Relaxed structures from a DFT study of the reaction As (adatom) + Si (top layer) → As (top layer) + Si (adatom) (incorporation of an adatom) on clean Si(001)-2×1, strained by +1.5% in its plane

They can include metastable forms and reference structures, such as a clean host or a free molecule. Learned potentials proposed many of the starting structures, and made any amorphous part.

A slab (AsH32Si112, net moment 1 μB), relaxed in r2SCAN+rVV10 with the first 64 atoms held:
145
Lattice="15.6054 0 0 0 15.6054 0 0 0 22.5" pbc="T T F"
H 1.951 0.807 6
H 5.852 0.807 6
H 9.753 0.807 6
H 13.655 0.807 6
H 1.951 3.094 6
H 5.852 3.094 6
H 9.753 3.094 6
H 13.655 3.094 6
H 1.951 4.708 6
H 5.852 4.708 6
H 9.753 4.708 6
H 13.655 4.708 6
H 1.951 6.996 6
H 5.852 6.996 6
H 9.753 6.996 6
H 13.655 6.996 6
H 1.951 8.61 6
H 5.852 8.61 6
H 9.753 8.61 6
H 13.655 8.61 6
H 1.951 10.897 6
H 5.852 10.897 6
H 9.753 10.897 6
H 13.655 10.897 6
H 1.951 12.511 6
H 5.852 12.511 6
H 9.753 12.511 6
H 13.655 12.511 6
H 1.951 14.798 6
H 5.852 14.798 6
H 9.753 14.798 6
H 13.655 14.798 6
Si 1.951 1.951 6.955
Si 5.852 1.951 6.955
Si 9.753 1.951 6.955
Si 13.655 1.951 6.955
Si 1.951 5.852 6.955
Si 5.852 5.852 6.955
Si 9.753 5.852 6.955
Si 13.655 5.852 6.955
Si 1.951 9.753 6.955
Si 5.852 9.753 6.955
Si 9.753 9.753 6.955
Si 13.655 9.753 6.955
Si 1.951 13.655 6.955
Si 5.852 13.655 6.955
Si 9.753 13.655 6.955
Si 13.655 13.655 6.955
Si 0 1.951 8.3
Si 3.901 1.951 8.3
Si 7.803 1.951 8.3
Si 11.704 1.951 8.3
Si 0 5.852 8.3
Si 3.901 5.852 8.3
Si 7.803 5.852 8.3
Si 11.704 5.852 8.3
Si 0 9.753 8.3
Si 3.901 9.753 8.3
Si 7.803 9.753 8.3
Si 11.704 9.753 8.3
Si 0 13.655 8.3
Si 3.901 13.655 8.3
Si 7.803 13.655 8.3
Si 11.704 13.655 8.3
Si 3.965 0 9.638
Si 7.789 0 9.645
Si 11.768 0 9.639
Si 15.59 0 9.646
Si 3.917 3.9 9.642
Si 7.745 3.901 9.642
Si 11.719 3.898 9.642
Si 15.546 3.899 9.635
Si 3.966 7.803 9.64
Si 7.785 7.803 9.645
Si 11.752 7.803 9.645
Si 15.589 7.803 9.646
Si 3.917 11.705 9.643
Si 7.745 11.705 9.642
Si 11.719 11.707 9.642
Si 15.546 11.707 9.635
Si 1.986 0 10.88
Si 9.79 0 10.881
Si 1.918 3.9 10.878
Si 9.726 3.895 10.887
Si 1.985 7.802 10.88
Si 9.773 7.803 10.899
Si 1.917 11.705 10.878
Si 9.726 11.709 10.887
Si 5.879 0 11.087
Si 13.681 0.001 11.092
Si 5.825 3.899 11.086
Si 13.631 3.89 11.078
Si 5.878 7.803 11.093
Si 13.674 7.804 11.085
Si 5.825 11.706 11.086
Si 13.631 11.716 11.078
Si 9.752 1.945 12.193
Si 1.949 1.951 12.187
Si 9.722 5.845 12.194
Si 1.951 5.85 12.185
Si 1.951 9.754 12.186
Si 9.723 9.76 12.196
Si 1.948 13.655 12.187
Si 9.753 13.66 12.191
Si 5.848 1.948 12.484
Si 13.651 1.95 12.492
Si 5.851 5.844 12.486
Si 13.674 5.84 12.467
Si 5.852 9.762 12.486
Si 13.673 9.767 12.467
Si 5.849 13.657 12.485
Si 13.651 13.657 12.493
Si 3.782 1.849 13.715
Si 11.584 1.826 13.729
Si 7.912 2.042 13.718
Si 0.116 2.054 13.716
Si 0.121 5.743 13.714
Si 7.919 5.751 13.705
Si 11.599 5.845 13.67
Si 3.785 5.954 13.712
Si 3.785 9.653 13.712
Si 11.6 9.761 13.672
Si 0.121 9.861 13.715
Si 7.919 9.856 13.707
Si 0.116 13.552 13.717
Si 7.914 13.563 13.715
Si 3.782 13.758 13.715
Si 11.584 13.78 13.727
Si 0.998 0 14.44
Si 8.805 0 14.442
Si 10.656 3.846 14.442
Si 2.901 3.903 14.441
Si 0.996 7.803 14.434
Si 2.902 11.704 14.441
Si 10.654 11.76 14.44
Si 8.508 7.803 14.734
Si 10.845 7.803 14.744
Si 3.226 0.001 15.13
Si 0.672 3.899 15.137
Si 8.441 3.897 15.119
Si 3.223 7.804 15.124
Si 0.672 11.706 15.137
Si 8.44 11.712 15.12
Si 11.033 0 15.164
As 9.688 7.805 16.798

A slab (AsH32Si112, net moment 1 μB), relaxed in r2SCAN+rVV10 with the first 64 atoms held:
145
Lattice="15.6054 0 0 0 15.6054 0 0 0 22.5" pbc="T T F"
H 1.951 0.807 6
H 5.852 0.807 6
H 9.753 0.807 6
H 13.655 0.807 6
H 1.951 3.094 6
H 5.852 3.094 6
H 9.753 3.094 6
H 13.655 3.094 6
H 1.951 4.708 6
H 5.852 4.708 6
H 9.753 4.708 6
H 13.655 4.708 6
H 1.951 6.996 6
H 5.852 6.996 6
H 9.753 6.996 6
H 13.655 6.996 6
H 1.951 8.61 6
H 5.852 8.61 6
H 9.753 8.61 6
H 13.655 8.61 6
H 1.951 10.897 6
H 5.852 10.897 6
H 9.753 10.897 6
H 13.655 10.897 6
H 1.951 12.511 6
H 5.852 12.511 6
H 9.753 12.511 6
H 13.655 12.511 6
H 1.951 14.798 6
H 5.852 14.798 6
H 9.753 14.798 6
H 13.655 14.798 6
Si 1.951 1.951 6.955
Si 5.852 1.951 6.955
Si 9.753 1.951 6.955
Si 13.655 1.951 6.955
Si 1.951 5.852 6.955
Si 5.852 5.852 6.955
Si 9.753 5.852 6.955
Si 13.655 5.852 6.955
Si 1.951 9.753 6.955
Si 5.852 9.753 6.955
Si 9.753 9.753 6.955
Si 13.655 9.753 6.955
Si 1.951 13.655 6.955
Si 5.852 13.655 6.955
Si 9.753 13.655 6.955
Si 13.655 13.655 6.955
Si 0 1.951 8.3
Si 3.901 1.951 8.3
Si 7.803 1.951 8.3
Si 11.704 1.951 8.3
Si 0 5.852 8.3
Si 3.901 5.852 8.3
Si 7.803 5.852 8.3
Si 11.704 5.852 8.3
Si 0 9.753 8.3
Si 3.901 9.753 8.3
Si 7.803 9.753 8.3
Si 11.704 9.753 8.3
Si 0 13.655 8.3
Si 3.901 13.655 8.3
Si 7.803 13.655 8.3
Si 11.704 13.655 8.3
Si 7.737 0 9.643
Si 3.942 3.903 9.643
Si 7.803 3.891 9.624
Si 11.764 3.899 9.632
Si 15.584 3.902 9.645
Si 3.912 7.803 9.64
Si 7.761 7.814 9.615
Si 11.719 7.805 9.637
Si 15.545 7.802 9.643
Si 3.954 11.7 9.649
Si 11.762 11.704 9.636
Si 11.721 15.604 9.642
Si 3.916 0.004 9.65
Si 15.566 0.008 9.659
Si 7.775 11.699 9.656
Si 15.599 11.699 9.656
Si 1.943 0.019 10.931
Si 1.963 3.919 10.911
Si 9.788 3.898 10.878
Si 1.92 7.817 10.899
Si 9.723 7.807 10.874
Si 1.988 11.681 10.918
Si 9.783 11.701 10.879
Si 9.72 15.6 10.877
Si 5.894 3.873 11.035
Si 5.853 7.837 11.031
Si 13.668 3.901 11.08
Si 13.617 7.81 11.078
Si 5.86 11.686 11.113
Si 13.674 11.702 11.08
Si 5.818 15.599 11.098
Si 13.628 15.6 11.086
Si 9.75 1.945 12.183
Si 1.947 1.991 12.248
Si 1.823 5.874 12.204
Si 9.745 5.853 12.176
Si 1.959 9.736 12.247
Si 9.745 9.751 12.189
Si 1.964 13.649 12.204
Si 9.749 13.652 12.188
Si 5.958 5.859 12.325
Si 13.633 1.947 12.474
Si 5.864 1.96 12.486
Si 13.613 5.857 12.46
Si 5.825 9.722 12.521
Si 13.643 9.759 12.477
Si 5.844 13.645 12.501
Si 13.648 13.647 12.48
Si 3.888 5.868 13.424
Si 7.924 1.838 13.713
Si 0.081 1.895 13.709
Si 11.576 2.054 13.713
Si 11.568 5.755 13.703
Si 0.026 5.971 13.719
Si 7.916 5.959 13.702
Si 0.082 9.623 13.722
Si 7.91 9.639 13.715
Si 11.581 9.856 13.714
Si 3.783 13.52 13.74
Si 11.583 13.549 13.715
Si 0.114 13.71 13.697
Si 7.917 13.751 13.715
Si 3.819 2.043 13.766
Si 3.757 9.708 13.8
Si 8.789 3.9 14.425
Si 10.691 7.807 14.437
Si 0.981 11.653 14.435
Si 8.793 11.694 14.44
Si 10.702 15.602 14.439
Si 2.905 15.584 14.462
Si 0.622 3.938 14.725
Si 2.966 4.059 14.738
Si 2.833 7.673 14.741
Si 0.68 15.603 15.012
Si 11.013 3.909 15.12
Si 8.459 7.797 15.137
Si 3.197 11.646 15.102
Si 11.021 11.701 15.13
Si 8.473 15.598 15.134
Si 0.506 7.789 15.189
As 4.075 5.891 15.81

A slab (AsH32Si112, net moment 1 μB), relaxed in r2SCAN+rVV10 with the first 64 atoms held:
145
Lattice="15.6054 0 0 0 15.6054 0 0 0 22.5" pbc="T T F"
H 1.951 0.807 6
H 5.852 0.807 6
H 9.753 0.807 6
H 13.655 0.807 6
H 1.951 3.094 6
H 5.852 3.094 6
H 9.753 3.094 6
H 13.655 3.094 6
H 1.951 4.708 6
H 5.852 4.708 6
H 9.753 4.708 6
H 13.655 4.708 6
H 1.951 6.996 6
H 5.852 6.996 6
H 9.753 6.996 6
H 13.655 6.996 6
H 1.951 8.61 6
H 5.852 8.61 6
H 9.753 8.61 6
H 13.655 8.61 6
H 1.951 10.897 6
H 5.852 10.897 6
H 9.753 10.897 6
H 13.655 10.897 6
H 1.951 12.511 6
H 5.852 12.511 6
H 9.753 12.511 6
H 13.655 12.511 6
H 1.951 14.798 6
H 5.852 14.798 6
H 9.753 14.798 6
H 13.655 14.798 6
Si 1.951 1.951 6.955
Si 5.852 1.951 6.955
Si 9.753 1.951 6.955
Si 13.655 1.951 6.955
Si 1.951 5.852 6.955
Si 5.852 5.852 6.955
Si 9.753 5.852 6.955
Si 13.655 5.852 6.955
Si 1.951 9.753 6.955
Si 5.852 9.753 6.955
Si 9.753 9.753 6.955
Si 13.655 9.753 6.955
Si 1.951 13.655 6.955
Si 5.852 13.655 6.955
Si 9.753 13.655 6.955
Si 13.655 13.655 6.955
Si 0 1.951 8.3
Si 3.901 1.951 8.3
Si 7.803 1.951 8.3
Si 11.704 1.951 8.3
Si 0 5.852 8.3
Si 3.901 5.852 8.3
Si 7.803 5.852 8.3
Si 11.704 5.852 8.3
Si 0 9.753 8.3
Si 3.901 9.753 8.3
Si 7.803 9.753 8.3
Si 11.704 9.753 8.3
Si 0 13.655 8.3
Si 3.901 13.655 8.3
Si 7.803 13.655 8.3
Si 11.704 13.655 8.3
Si 3.959 0 9.636
Si 3.919 3.9 9.642
Si 15.539 3.902 9.643
Si 0.001 7.793 9.624
Si 3.961 7.801 9.632
Si 7.781 7.803 9.645
Si 11.745 7.805 9.643
Si 3.916 11.707 9.637
Si 7.743 11.703 9.643
Si 11.714 11.704 9.641
Si 15.563 11.715 9.615
Si 11.757 15.601 9.649
Si 7.763 3.909 9.659
Si 11.718 3.905 9.65
Si 7.797 15.6 9.656
Si 15.577 15.601 9.656
Si 1.917 3.896 10.877
Si 9.746 3.92 10.931
Si 1.985 7.799 10.878
Si 9.766 7.82 10.91
Si 1.92 11.708 10.874
Si 9.723 11.718 10.899
Si 1.98 15.603 10.879
Si 9.791 15.583 10.918
Si 13.697 7.775 11.035
Si 13.656 11.738 11.031
Si 5.826 3.896 11.086
Si 13.621 3.895 11.098
Si 5.865 7.802 11.08
Si 5.814 11.711 11.078
Si 5.872 15.603 11.08
Si 13.663 15.587 11.113
Si 1.946 1.948 12.187
Si 9.766 1.945 12.204
Si 1.947 5.847 12.182
Si 9.75 5.892 12.247
Si 1.943 9.755 12.176
Si 9.626 9.774 12.204
Si 9.761 13.637 12.246
Si 1.944 13.653 12.189
Si 13.76 9.761 12.325
Si 5.846 1.943 12.481
Si 13.645 1.941 12.501
Si 5.831 5.848 12.474
Si 13.666 5.861 12.486
Si 5.811 9.758 12.459
Si 13.627 13.623 12.522
Si 5.841 13.66 12.477
Si 11.69 9.769 13.425
Si 3.781 1.846 13.714
Si 11.585 1.815 13.741
Si 0.114 2.046 13.715
Si 7.918 2.006 13.698
Si 0.121 5.74 13.713
Si 7.885 5.795 13.709
Si 3.774 5.954 13.712
Si 3.766 9.657 13.702
Si 0.114 9.86 13.702
Si 7.829 9.872 13.719
Si 0.108 13.541 13.715
Si 7.885 13.524 13.722
Si 3.779 13.757 13.714
Si 11.621 5.944 13.766
Si 11.559 13.611 13.8
Si 2.9 3.898 14.441
Si 0.986 7.801 14.426
Si 2.89 11.708 14.439
Si 0.99 15.596 14.441
Si 8.785 15.554 14.436
Si 10.707 3.88 14.462
Si 8.423 7.839 14.724
Si 10.768 7.959 14.74
Si 10.635 11.574 14.741
Si 8.482 3.898 15.014
Si 0.671 3.894 15.133
Si 3.211 7.81 15.118
Si 0.658 11.698 15.135
Si 11.001 15.547 15.108
Si 3.218 15.603 15.127
Si 8.308 11.69 15.19
As 11.877 9.793 15.81

A slab (AsH32Si112, net moment 1 μB), relaxed in r2SCAN+rVV10 with the first 64 atoms held:
145
Lattice="15.6054 0 0 0 15.6054 0 0 0 22.5" pbc="T T F"
H 1.951 0.807 6
H 5.852 0.807 6
H 9.753 0.807 6
H 13.655 0.807 6
H 1.951 3.094 6
H 5.852 3.094 6
H 9.753 3.094 6
H 13.655 3.094 6
H 1.951 4.708 6
H 5.852 4.708 6
H 9.753 4.708 6
H 13.655 4.708 6
H 1.951 6.996 6
H 5.852 6.996 6
H 9.753 6.996 6
H 13.655 6.996 6
H 1.951 8.61 6
H 5.852 8.61 6
H 9.753 8.61 6
H 13.655 8.61 6
H 1.951 10.897 6
H 5.852 10.897 6
H 9.753 10.897 6
H 13.655 10.897 6
H 1.951 12.511 6
H 5.852 12.511 6
H 9.753 12.511 6
H 13.655 12.511 6
H 1.951 14.798 6
H 5.852 14.798 6
H 9.753 14.798 6
H 13.655 14.798 6
Si 1.951 1.951 6.955
Si 5.852 1.951 6.955
Si 9.753 1.951 6.955
Si 13.655 1.951 6.955
Si 1.951 5.852 6.955
Si 5.852 5.852 6.955
Si 9.753 5.852 6.955
Si 13.655 5.852 6.955
Si 1.951 9.753 6.955
Si 5.852 9.753 6.955
Si 9.753 9.753 6.955
Si 13.655 9.753 6.955
Si 1.951 13.655 6.955
Si 5.852 13.655 6.955
Si 9.753 13.655 6.955
Si 13.655 13.655 6.955
Si 0 1.951 8.3
Si 3.901 1.951 8.3
Si 7.803 1.951 8.3
Si 11.704 1.951 8.3
Si 0 5.852 8.3
Si 3.901 5.852 8.3
Si 7.803 5.852 8.3
Si 11.704 5.852 8.3
Si 0 9.753 8.3
Si 3.901 9.753 8.3
Si 7.803 9.753 8.3
Si 11.704 9.753 8.3
Si 0 13.655 8.3
Si 3.901 13.655 8.3
Si 7.803 13.655 8.3
Si 11.704 13.655 8.3
Si 3.957 0.002 9.635
Si 3.92 3.902 9.648
Si 15.534 3.905 9.648
Si 3.954 7.799 9.628
Si 7.777 7.8 9.636
Si 11.757 7.803 9.631
Si 15.603 7.792 9.627
Si 3.922 11.704 9.642
Si 7.751 11.705 9.643
Si 11.719 11.706 9.638
Si 15.564 11.716 9.618
Si 7.759 3.909 9.658
Si 11.717 3.904 9.651
Si 7.799 15.599 9.658
Si 11.752 15.6 9.654
Si 15.574 15.602 9.655
Si 1.977 0.001 10.878
Si 1.915 3.901 10.88
Si 9.742 3.917 10.925
Si 1.983 7.8 10.88
Si 9.771 7.799 10.872
Si 1.923 11.706 10.877
Si 9.73 11.702 10.895
Si 9.788 15.574 10.935
Si 13.695 7.782 11.04
Si 13.655 11.74 11.035
Si 5.871 0.006 11.078
Si 5.832 3.906 11.098
Si 13.613 3.912 11.109
Si 5.858 7.791 11.066
Si 5.83 11.7 11.085
Si 13.661 15.596 11.115
Si 9.757 1.946 12.211
Si 1.945 1.95 12.188
Si 1.944 5.851 12.189
Si 9.752 5.888 12.222
Si 9.695 9.742 12.161
Si 1.939 9.754 12.182
Si 1.944 13.656 12.184
Si 13.725 9.764 12.332
Si 9.789 13.61 12.259
Si 5.846 1.949 12.488
Si 13.644 1.954 12.502
Si 5.847 5.864 12.492
Si 13.638 5.881 12.508
Si 5.811 9.731 12.458
Si 13.635 13.633 12.521
Si 5.821 13.661 12.466
Si 11.664 9.763 13.458
Si 7.88 9.679 13.646
Si 3.778 1.851 13.715
Si 11.58 1.861 13.741
Si 7.913 2.047 13.717
Si 0.112 2.053 13.718
Si 0.108 5.751 13.717
Si 7.933 5.858 13.696
Si 3.776 5.962 13.719
Si 3.765 9.646 13.709
Si 0.094 9.856 13.696
Si 0.114 13.546 13.712
Si 7.872 13.598 13.697
Si 3.77 13.762 13.715
Si 11.572 6.002 13.787
Si 11.582 13.607 13.821
Si 2.899 3.906 14.441
Si 0.976 7.808 14.435
Si 2.892 11.703 14.432
Si 0.991 15.602 14.442
Si 8.806 0.001 14.463
Si 10.681 3.926 14.466
Si 8.526 11.627 14.797
Si 10.76 7.997 14.892
Si 10.891 11.547 14.896
Si 8.46 3.951 15.03
Si 3.22 0.003 15.132
Si 0.669 3.903 15.132
Si 3.204 7.809 15.132
As 8.337 7.804 15.087
Si 0.661 11.694 15.12
Si 11.018 15.571 15.079
Si 12.072 9.706 15.834

A slab (AsH32Si112, net moment 1 μB), relaxed in r2SCAN+rVV10 with the first 64 atoms held:
145
Lattice="15.6054 0 0 0 15.6054 0 0 0 22.5" pbc="T T F"
H 1.951 0.807 6
H 5.852 0.807 6
H 9.753 0.807 6
H 13.655 0.807 6
H 1.951 3.094 6
H 5.852 3.094 6
H 9.753 3.094 6
H 13.655 3.094 6
H 1.951 4.708 6
H 5.852 4.708 6
H 9.753 4.708 6
H 13.655 4.708 6
H 1.951 6.996 6
H 5.852 6.996 6
H 9.753 6.996 6
H 13.655 6.996 6
H 1.951 8.61 6
H 5.852 8.61 6
H 9.753 8.61 6
H 13.655 8.61 6
H 1.951 10.897 6
H 5.852 10.897 6
H 9.753 10.897 6
H 13.655 10.897 6
H 1.951 12.511 6
H 5.852 12.511 6
H 9.753 12.511 6
H 13.655 12.511 6
H 1.951 14.798 6
H 5.852 14.798 6
H 9.753 14.798 6
H 13.655 14.798 6
Si 1.951 1.951 6.955
Si 5.852 1.951 6.955
Si 9.753 1.951 6.955
Si 13.655 1.951 6.955
Si 1.951 5.852 6.955
Si 5.852 5.852 6.955
Si 9.753 5.852 6.955
Si 13.655 5.852 6.955
Si 1.951 9.753 6.955
Si 5.852 9.753 6.955
Si 9.753 9.753 6.955
Si 13.655 9.753 6.955
Si 1.951 13.655 6.955
Si 5.852 13.655 6.955
Si 9.753 13.655 6.955
Si 13.655 13.655 6.955
Si 0 1.951 8.3
Si 3.901 1.951 8.3
Si 7.803 1.951 8.3
Si 11.704 1.951 8.3
Si 0 5.852 8.3
Si 3.901 5.852 8.3
Si 7.803 5.852 8.3
Si 11.704 5.852 8.3
Si 0 9.753 8.3
Si 3.901 9.753 8.3
Si 7.803 9.753 8.3
Si 11.704 9.753 8.3
Si 0 13.655 8.3
Si 3.901 13.655 8.3
Si 7.803 13.655 8.3
Si 11.704 13.655 8.3
Si 11.719 0.001 9.646
Si 11.749 3.899 9.641
Si 3.917 7.802 9.634
Si 7.773 7.791 9.616
Si 11.73 7.8 9.628
Si 15.558 7.802 9.641
Si 3.941 11.703 9.641
Si 7.798 11.715 9.625
Si 11.746 11.708 9.637
Si 15.579 11.707 9.642
Si 7.74 15.603 9.647
Si 3.952 3.907 9.651
Si 7.773 3.905 9.654
Si 15.599 3.908 9.657
Si 3.917 15.602 9.652
Si 15.566 15.597 9.659
Si 9.722 0.002 10.89
Si 1.986 3.928 10.927
Si 9.769 3.889 10.896
Si 1.931 7.804 10.895
Si 9.745 7.8 10.87
Si 1.957 11.705 10.899
Si 9.772 11.717 10.896
Si 1.943 15.584 10.931
Si 5.858 7.767 11.02
Si 5.89 11.733 11.035
Si 13.631 0.001 11.087
Si 5.862 3.91 11.109
Si 13.671 3.891 11.075
Si 13.629 7.798 11.068
Si 13.659 11.718 11.07
Si 5.819 15.601 11.101
Si 9.743 1.944 12.205
Si 1.965 1.954 12.206
Si 1.996 5.892 12.249
Si 9.768 5.857 12.168
Si 9.756 9.746 12.164
Si 1.882 9.753 12.187
Si 9.74 13.664 12.202
Si 5.916 9.741 12.314
Si 1.951 13.619 12.255
Si 13.594 9.756 12.436
Si 13.651 1.95 12.485
Si 5.848 1.951 12.499
Si 13.628 5.845 12.456
Si 5.827 5.878 12.504
Si 5.849 13.638 12.5
Si 13.639 13.659 12.483
Si 3.873 9.736 13.456
Si 7.932 5.912 13.648
Si 7.911 9.696 13.635
Si 7.91 1.844 13.728
Si 0.118 1.864 13.708
Si 3.787 2.05 13.734
Si 11.585 2.037 13.715
Si 11.573 5.742 13.693
Si 0.077 5.888 13.684
Si 0.024 9.759 13.66
Si 11.557 9.866 13.685
Si 11.577 13.566 13.714
Si 0.094 13.709 13.717
Si 7.909 13.764 13.724
Si 3.785 5.894 13.816
Si 3.807 13.513 13.792
Si 10.692 0 14.429
Si 1.025 3.896 14.448
Si 8.803 3.884 14.429
Si 8.787 11.72 14.417
Si 10.83 7.804 14.475
Si 2.905 15.588 14.465
Si 0.739 7.841 14.798
Si 0.687 11.698 14.773
Si 3.112 7.952 14.902
Si 3.051 11.512 14.909
Si 0.681 15.594 15.046
Si 8.468 0 15.145
Si 3.235 3.936 15.096
Si 11.024 3.896 15.105
As 8.497 7.81 15.068
Si 11.008 11.707 15.103
Si 4.353 9.759 15.822

A slab (AsH32Si112, net moment 1 μB), relaxed in r2SCAN+rVV10 with the first 64 atoms held:
145
Lattice="15.6054 0 0 0 15.6054 0 0 0 22.5" pbc="T T F"
H 1.951 0.807 6
H 5.852 0.807 6
H 9.753 0.807 6
H 13.655 0.807 6
H 1.951 3.094 6
H 5.852 3.094 6
H 9.753 3.094 6
H 13.655 3.094 6
H 1.951 4.708 6
H 5.852 4.708 6
H 9.753 4.708 6
H 13.655 4.708 6
H 1.951 6.996 6
H 5.852 6.996 6
H 9.753 6.996 6
H 13.655 6.996 6
H 1.951 8.61 6
H 5.852 8.61 6
H 9.753 8.61 6
H 13.655 8.61 6
H 1.951 10.897 6
H 5.852 10.897 6
H 9.753 10.897 6
H 13.655 10.897 6
H 1.951 12.511 6
H 5.852 12.511 6
H 9.753 12.511 6
H 13.655 12.511 6
H 1.951 14.798 6
H 5.852 14.798 6
H 9.753 14.798 6
H 13.655 14.798 6
Si 1.951 1.951 6.955
Si 5.852 1.951 6.955
Si 9.753 1.951 6.955
Si 13.655 1.951 6.955
Si 1.951 5.852 6.955
Si 5.852 5.852 6.955
Si 9.753 5.852 6.955
Si 13.655 5.852 6.955
Si 1.951 9.753 6.955
Si 5.852 9.753 6.955
Si 9.753 9.753 6.955
Si 13.655 9.753 6.955
Si 1.951 13.655 6.955
Si 5.852 13.655 6.955
Si 9.753 13.655 6.955
Si 13.655 13.655 6.955
Si 0 1.951 8.3
Si 3.901 1.951 8.3
Si 7.803 1.951 8.3
Si 11.704 1.951 8.3
Si 0 5.852 8.3
Si 3.901 5.852 8.3
Si 7.803 5.852 8.3
Si 11.704 5.852 8.3
Si 0 9.753 8.3
Si 3.901 9.753 8.3
Si 7.803 9.753 8.3
Si 11.704 9.753 8.3
Si 0 13.655 8.3
Si 3.901 13.655 8.3
Si 7.803 13.655 8.3
Si 11.704 13.655 8.3
Si 7.784 0.001 9.644
Si 7.754 3.901 9.639
Si 3.951 7.802 9.64
Si 7.781 7.8 9.631
Si 11.742 7.791 9.61
Si 15.592 7.802 9.638
Si 3.93 11.706 9.644
Si 7.756 11.707 9.635
Si 11.706 11.716 9.626
Si 15.566 11.704 9.641
Si 11.768 15.603 9.646
Si 3.911 3.91 9.659
Si 11.732 3.903 9.654
Si 15.557 3.906 9.651
Si 3.939 15.597 9.659
Si 15.588 15.602 9.654
Si 9.783 0.002 10.881
Si 1.917 3.93 10.927
Si 9.733 3.899 10.892
Si 1.974 7.804 10.898
Si 9.777 7.8 10.863
Si 1.944 11.704 10.9
Si 9.73 11.708 10.891
Si 1.957 15.584 10.933
Si 13.647 7.768 11.025
Si 13.616 11.736 11.034
Si 5.873 0.001 11.088
Si 5.84 3.901 11.083
Si 13.646 3.907 11.107
Si 5.876 7.798 11.068
Si 5.851 11.709 11.078
Si 13.685 15.601 11.105
Si 9.753 1.946 12.197
Si 1.933 1.956 12.206
Si 9.739 5.863 12.17
Si 9.753 9.741 12.166
Si 2.022 9.753 12.19
Si 9.756 13.662 12.193
Si 1.91 5.892 12.252
Si 13.592 9.746 12.314
Si 1.945 13.618 12.255
Si 5.85 1.954 12.484
Si 13.654 1.951 12.504
Si 5.894 5.855 12.47
Si 13.684 5.874 12.504
Si 5.926 9.747 12.451
Si 13.652 13.638 12.506
Si 5.862 13.656 12.482
Si 0.03 9.736 13.457
Si 11.583 1.836 13.729
Si 3.78 1.869 13.708
Si 0.113 2.052 13.737
Si 7.912 2.052 13.717
Si 7.966 5.843 13.688
Si 3.831 5.893 13.688
Si 11.589 5.883 13.671
Si 11.61 9.723 13.659
Si 3.883 9.754 13.663
Si 7.982 9.764 13.679
Si 7.92 13.552 13.714
Si 3.803 13.709 13.717
Si 11.582 13.771 13.724
Si 0.12 5.893 13.816
Si 0.091 13.513 13.796
Si 2.879 3.903 14.449
Si 10.671 3.872 14.436
Si 10.686 11.729 14.424
Si 8.797 0 14.453
Si 0.992 15.589 14.467
Si 3.162 7.841 14.807
Si 10.814 7.808 14.789
Si 3.214 11.696 14.768
Si 0.79 7.951 14.903
Si 0.85 11.511 14.913
Si 3.217 15.597 15.041
Si 11.026 -0.001 15.146
Si 0.667 3.937 15.101
Si 8.453 3.945 15.063
As 8.403 7.808 15.067
Si 8.468 11.658 15.058
Si 15.153 9.758 15.823
